Relaxed surfaces of PtTe5 (P2/m)

Miller indices refer to the conventional cell with roughly a = 5.2 Å, b = 4.2 Å, c = 8.3 Å, beta = 90.2°. A slab's termination, or an adsorbate's site, needn't be the most stable one. Unless it was free, the lattice is the bulk crystal's, which may come from another functional.

A (001) slab with O added as an adsorbate (OPt2Te10), relaxed in RPBE with the first 7 atoms held:
13
Lattice="5.3264 0 0 0 8.3931 0 0 0 22.8299" pbc="T T F"
Te 5.053 2.098 6.407
Te 4.015 4.306 7.778
Te 4.015 8.284 7.778
Te 1.586 2.098 9.237
Te 1.513 6.295 9.202
Pt 0 0 10.165
Pt 0 4.197 10.165
Te 3.814 2.167 11.103
Te 3.755 6.291 11.085
Te 1.335 4.067 12.535
O 2.717 8.256 12.635
Te 0.859 0.124 12.756
Te 0.041 6.039 14.026

A (001) slab with O added as an adsorbate (OPt2Te10), relaxed in RPBE with the first 7 atoms held:
13
Lattice="5.3264 0 0 0 8.3931 0 0 0 22.8299" pbc="T T F"
Te 5.053 2.098 6.407
Te 4.015 4.306 7.778
Te 4.015 8.284 7.778
Te 1.586 2.098 9.237
Te 1.513 6.295 9.202
Pt 0 0 10.165
Pt 0 4.197 10.165
Te 3.807 2.098 11.107
Te 3.758 6.295 11.121
Te 1.283 0.194 12.549
Te 1.283 4.002 12.549
O 0.617 2.098 13.094
Te 0.212 6.295 13.893

A (001) slab with CO added as an adsorbate (COPt2Te10), relaxed in RPBE with the first 7 atoms held:
14
Lattice="5.3264 0 0 0 8.3931 0 0 0 22.8299" pbc="T T F"
Te 5.053 2.098 6.407
Te 4.015 4.306 7.778
Te 4.015 8.284 7.778
Te 1.586 2.098 9.237
Te 1.513 6.295 9.202
Pt 0 0 10.165
Pt 0 4.197 10.165
Te 3.823 2.099 11.124
Te 3.742 6.295 11.091
Te 1.319 0.103 12.551
Te 1.32 4.093 12.551
Te 0.28 6.295 13.927
C 3.575 5.193 17.914
O 4.123 5.776 18.725

A (001) slab with Te2 beyond the crystal's formula (Pt4Te22), relaxed in r2SCAN+rVV10:
26
Lattice="4.1152 0 0 0 10.2786 0 0 0 34.3014" pbc="T T F"
Te 0 7.222 8.179
Te 2.058 5.334 9.094
Te 0 3.738 10.636
Te 0 8.941 10.781
Te 2.058 6.722 11.997
Te 2.058 1.246 12.101
Pt 0 5.089 12.931
Pt 0 10.182 13.244
Te 2.058 3.554 13.854
Te 2.058 8.703 14.155
Te 0 6.343 15.315
Te 0 1.422 15.552
Te 2.058 4.896 17.03
Te 2.058 0.069 17.271
Te 0 3.542 18.75
Te 0 8.9 18.987
Te 2.058 6.54 20.147
Te 2.058 1.41 20.447
Pt 0 5.061 21.057
Pt 0 10.154 21.371
Te 2.058 3.719 22.201
Te 2.058 8.521 22.305
Te 0 6.302 23.52
Te 0 1.226 23.665
Te 2.058 9.909 25.207
Te 0 8.021 26.122

A (001) slab with Te3 beyond the crystal's formula (PtTe8), relaxed in r2SCAN+rVV10:
9
Lattice="4.1152 0 0 0 5.1393 0 0 0 26.0337" pbc="T T F"
Te 0 1.864 7.918
Te 2.058 0.099 9
Te 0 3.708 10.698
Te 2.058 1.451 12.006
Pt 0 0 13.017
Te 2.058 3.688 14.028
Te 0 1.431 15.335
Te 2.058 5.04 17.034
Te 0 3.276 18.115
